Relaxed surfaces of ScNbO4 (C2/m)

Miller indices refer to the conventional cell with roughly a = 12.9 Å, b = 3.9 Å, c = 7.0 Å, beta = 107.0°. A slab's termination, or an adsorbate's site, needn't be the most stable one. Unless it was free, the lattice is the bulk crystal's, which may come from another functional.

A (110) slab (6 Nb, 24 O and 6 Sc atoms), relaxed in r2SCAN:
36
Lattice="6.724 0 0 -1.933 6.5756 0 0 0 25.0859" pbc="T T F"
O 1.097 4.735 7.444
O 3.176 2.499 7.939
O 5.128 0.213 8.06
Sc 3.008 4.686 8.1
O 5.023 4.167 8.363
Nb 4.901 1.93 8.65
O 0.026 2.442 8.992
Nb 0.053 4.704 8.954
O -0.137 6.499 9.276
Sc 1.916 1.909 9.512
O 2.005 4.223 9.762
O 4.093 1.742 10.291
O -0.249 4.357 11.079
O 1.86 2.079 11.604
Sc 1.829 4.332 11.809
O 1.957 6.316 12.163
O 3.756 3.838 12.272
Nb 3.736 1.532 12.371
Nb -1.208 4.378 12.715
O 5.496 2.072 12.814
O -1.362 6.17 12.923
Sc 0.699 1.579 13.276
O 0.668 3.832 13.481
O 2.777 1.553 14.007
O 5.159 4.168 14.795
O 0.523 1.687 15.324
Sc 0.612 4.001 15.574
O 0.732 5.987 15.81
Nb 2.475 1.207 16.132
O 2.502 3.469 16.094
Nb 4.351 3.98 16.436
O 4.229 1.744 16.723
Sc 6.244 1.224 16.986
O 4.124 5.698 17.026
O -0.648 3.411 17.147
O 1.431 1.175 17.642

A (001) slab (4 Nb, 16 O and 4 Sc atoms), relaxed in r2SCAN:
24
Lattice="3.9009 0 0 -1.9504 6.4349 0 0 0 26.2429" pbc="T T F"
O 0 0.139 7.418
O 0 3.923 7.541
O 1.95 2.287 7.76
Sc 1.95 4.553 7.863
Nb 0 1.883 8.046
O 0 1.746 9.838
O 1.95 4.673 9.865
Nb 1.95 4.566 11.672
Sc 0 1.941 11.836
O 0 4.157 11.815
O 1.95 2.506 12.175
O 1.95 6.358 12.244
O 1.95 4.492 13.999
O 0 1.909 14.067
O 1.95 0.259 14.428
Sc 1.95 2.474 14.406
Nb 1.95 6.284 14.571
O 1.95 2.669 16.405
O 1.95 6.177 16.378
Nb 1.95 2.532 18.197
Sc 1.95 6.297 18.38
O 0 2.128 18.483
O 1.95 0.492 18.702
O 1.95 4.276 18.825

A (40-1) slab (8 Nb, 32 O and 8 Sc atoms), relaxed in r2SCAN:
48
Lattice="3.9009 0 0 1.9504 13.3161 0 0 0 26.5525" pbc="T T F"
O 3.901 2.522 7.47
O 1.95 4.572 7.494
Nb 3.901 4.634 7.95
O 3.901 6.485 8.135
O 1.95 9.063 8.093
O 1.95 13.033 8.38
Sc 3.901 8.429 8.573
Sc 1.95 11.01 8.709
Nb 3.901 1.463 8.931
O 3.901 10.679 9.105
O 1.95 1.502 9.448
O 3.901 3.999 9.653
O 3.901 8.45 10.618
O 1.95 10.678 10.779
O 3.901 1.648 11.112
Nb 3.901 10.724 11.218
Sc 1.95 1.203 11.593
O 3.901 12.481 11.605
Sc 3.901 3.804 11.669
O 3.901 5.821 11.91
O 1.95 3.349 12.134
Nb 3.901 7.575 12.299
O 1.95 7.649 12.719
O 3.901 9.816 12.848
O 1.95 1.185 13.705
O 3.901 3.353 13.834
Nb 1.95 3.426 14.253
O 3.901 7.652 14.418
O 1.95 5.18 14.643
Sc 1.95 7.198 14.884
O 3.901 11.836 14.948
Sc 3.901 9.798 14.959
Nb 1.95 0.277 15.335
O 1.95 9.353 15.441
O 3.901 0.323 15.773
O 1.95 2.551 15.935
O 1.95 7.002 16.9
O 3.901 9.499 17.104
O 1.95 0.323 17.448
Nb 1.95 9.538 17.622
Sc 1.95 13.307 17.843
Sc 1.95 2.572 17.979
O 1.95 11.285 18.173
O 1.95 4.516 18.417
O 3.901 1.938 18.46
Nb 1.95 6.367 18.602
O 3.901 6.429 19.059
O 1.95 8.479 19.083

A (100) slab (4 Nb, 16 O and 4 Sc atoms), relaxed in r2SCAN:
24
Lattice="3.9009 0 0 0 6.8538 0 0 0 28.4699" pbc="T T F"
O 0 2.75 7.822
O 0 0.145 9.322
Nb 0 2.026 9.361
O 1.95 2.203 9.911
Sc 0 5.57 10.607
O 0 3.474 10.996
O 1.95 5.396 11.194
Sc 1.95 3.22 11.707
O 0 6.282 12.609
O 1.95 1.405 12.671
Nb 1.95 6.493 13.029
O 1.95 4.225 13.575
O 1.95 6.422 14.895
Nb 1.95 4.153 15.441
O 1.95 2.388 15.799
O 0 4.365 15.861
Sc 1.95 0.573 16.763
O 1.95 5.25 17.275
O 0 0.319 17.474
Sc 0 5.076 17.863
O 1.95 1.59 18.559
Nb 0 1.767 19.109
O 0 3.648 19.147
O 0 1.043 20.648

A (60-1) slab (10 Nb, 40 O and 10 Sc atoms), relaxed in r2SCAN:
60
Lattice="3.9009 0 0 1.9504 19.652 0 0 0 27.5284" pbc="T T F"
O 3.901 2.558 7.833
O 1.95 19.32 8.544
Nb 3.901 1.445 9.127
O 1.95 15.546 9.155
O 1.95 11.087 9.362
Sc 1.95 17.563 9.432
O 3.901 9.081 9.606
O 1.95 1.461 9.716
O 3.901 13.063 9.665
Sc 3.901 15.03 9.723
Nb 3.901 11.211 9.788
O 3.901 17.333 9.956
O 3.901 6.492 10.981
O 3.901 2.442 11.103
Nb 3.901 8.319 11.239
Sc 3.901 4.568 11.452
O 3.901 10.826 11.573
O 1.95 17.689 11.572
Sc 1.95 1.961 11.712
O 1.95 8.428 11.721
O 3.901 15.363 11.753
O 1.95 4.184 11.865
Nb 3.901 17.804 11.983
O 3.901 19.594 12.162
O 3.901 8.793 13.367
O 3.901 4.476 13.529
O 3.901 13.026 13.478
Nb 3.901 14.817 13.531
Sc 3.901 10.979 13.63
O 3.901 17.084 13.722
O 1.95 2.322 13.806
Sc 1.95 8.427 13.898
Nb 1.95 4.589 13.998
O 1.95 14.93 13.999
O 1.95 6.38 14.05
O 1.95 10.613 14.161
O 3.901 19.464 15.366
Nb 1.95 1.602 15.546
O 3.901 15.222 15.663
O 1.95 4.043 15.776
O 3.901 10.979 15.808
Sc 3.901 17.445 15.817
O 3.901 1.717 15.956
O 1.95 8.58 15.956
Sc 1.95 14.838 16.076
Nb 1.95 11.087 16.29
O 1.95 16.965 16.426
O 1.95 12.914 16.547
O 1.95 2.074 17.572
Nb 1.95 8.195 17.74
Sc 1.95 4.376 17.805
O 3.901 17.945 17.813
O 1.95 6.343 17.863
O 1.95 10.325 17.922
Sc 3.901 1.843 18.096
O 3.901 8.319 18.167
O 3.901 3.86 18.374
Nb 1.95 17.961 18.402
O 3.901 0.086 18.984
O 1.95 16.848 19.695

A (111) slab (8 Nb, 32 O and 8 Sc atoms), relaxed in r2SCAN:
48
Lattice="6.724 0 0 -0.8014 7.8454 0 0 0 28.4314" pbc="T T F"
O 2.288 6.563 7.428
O -0.58 6.016 8.18
Sc 4.197 6.705 8.218
O 5.145 0.75 8.861
Nb 1.157 6.213 8.863
O 3.239 5.809 9.6
O 1.005 7.753 9.785
O 3.188 2.613 9.968
Nb 4.904 1.802 10.338
O 0.977 4.803 10.395
O 0.03 2.05 10.851
Sc 3.096 4.488 11.018
Sc 1.924 1.396 11.093
O 5.039 3.8 11.196
O 4.103 0.761 11.637
Nb 0.063 4.035 11.93
O 1.929 3.255 12.319
O 3.143 5.949 12.48
O 1.868 0.487 12.981
O -0.136 5.516 12.959
Nb 2.962 7.483 13.382
O -0.258 2.768 13.564
O 4.704 7.767 14.053
Sc 1.819 2.411 14.211
Sc -0.092 7.114 14.22
O 3.746 1.758 14.378
O 1.985 6.758 14.868
Nb 5.488 2.042 15.05
O 0.66 1.193 15.45
O 1.862 4.009 15.473
O 5.307 3.576 15.951
O -0.202 6.27 16.113
Nb 1.663 5.491 16.501
O 5.149 0.919 16.794
O 3.411 5.725 17.235
Sc 0.604 0.283 17.338
Sc 5.354 5.037 17.413
O 1.696 7.475 17.58
O 0.75 4.722 18.037
Nb 3.546 7.723 18.093
O 5.263 6.913 18.464
O 0.722 1.772 18.646
O 5.211 3.716 18.831
O 4.106 0.929 19.57
Nb 0.57 3.312 19.569
Sc 4.253 2.82 20.213
O 2.307 3.509 20.252
O 6.162 2.962 21.003

A (22-1) slab (12 Nb, 48 O and 12 Sc atoms), relaxed in r2SCAN:
72
Lattice="6.724 0 0 1.7265 13.347 0 0 0 27.1946" pbc="T T F"
O 7.127 9.022 7.637
O 6.652 4.641 8.198
O 2.159 6.641 8.272
O 3.733 9.158 8.303
Nb 1.993 8.451 8.436
Sc 1.854 4.731 8.831
Sc 5.591 8.833 9.009
O 3.894 4.377 9.247
O 2.019 2.687 9.385
O 5.475 6.92 9.404
Nb 5.646 5.096 9.653
O 4.017 0.631 10.057
O 1.265 8.807 10.092
O 3.545 11.895 10.135
Nb 3.768 2.433 10.216
O 5.614 3.02 10.43
O 0.861 4.916 10.562
Sc 5.482 12.071 10.754
O 5.604 9.823 10.902
Sc 0.781 2.673 11.078
O 7.47 11.645 11.178
O 0.612 0.741 11.441
Nb 2.499 12.275 11.6
O 2.96 2.707 11.848
O 5.344 5.478 11.766
Nb 7.476 9.456 11.936
O 2.485 10.131 12.296
O 7.541 7.703 12.422
Sc 7.426 5.693 12.481
O 4.496 12.045 12.472
Sc 4.442 9.787 12.784
O 4.27 7.783 12.95
O 0.741 3.494 12.988
O 2.636 5.35 13.049
Nb 4.386 6.008 13.31
O 6.44 9.994 13.457
O 2.276 12.534 13.738
Nb 2.603 3.173 13.885
O 4.353 3.831 14.146
O 2.719 1.398 14.245
O 6.247 5.687 14.207
Sc 4.274 12.741 14.411
Sc 6.287 3.488 14.714
O 4.22 10.483 14.722
O 6.172 1.478 14.772
O 6.23 12.397 14.898
O 4.028 6.474 15.347
Nb 7.963 13.072 15.259
O 1.645 3.703 15.429
Nb 6.217 10.253 15.595
O 6.377 8.44 15.754
O 7.97 10.883 16.017
Sc 6.208 6.508 16.116
O 3.111 12.705 16.292
Sc 3.233 10.457 16.441
O 6.128 4.265 16.633
O 1.375 6.161 16.765
Nb 3.221 6.748 16.978
O 5.724 0.374 17.103
O 2.972 8.55 17.138
O 5.17 10.633 17.059
Nb 1.343 4.085 17.542
O 1.514 2.261 17.791
O 4.97 6.494 17.81
O 3.095 4.804 17.947
Sc 1.398 0.348 18.186
Sc 5.135 4.45 18.364
Nb 4.995 0.73 18.759
O 3.256 0.023 18.892
O 4.83 2.54 18.922
O 7.061 4.54 18.997
O 6.586 0.159 19.558
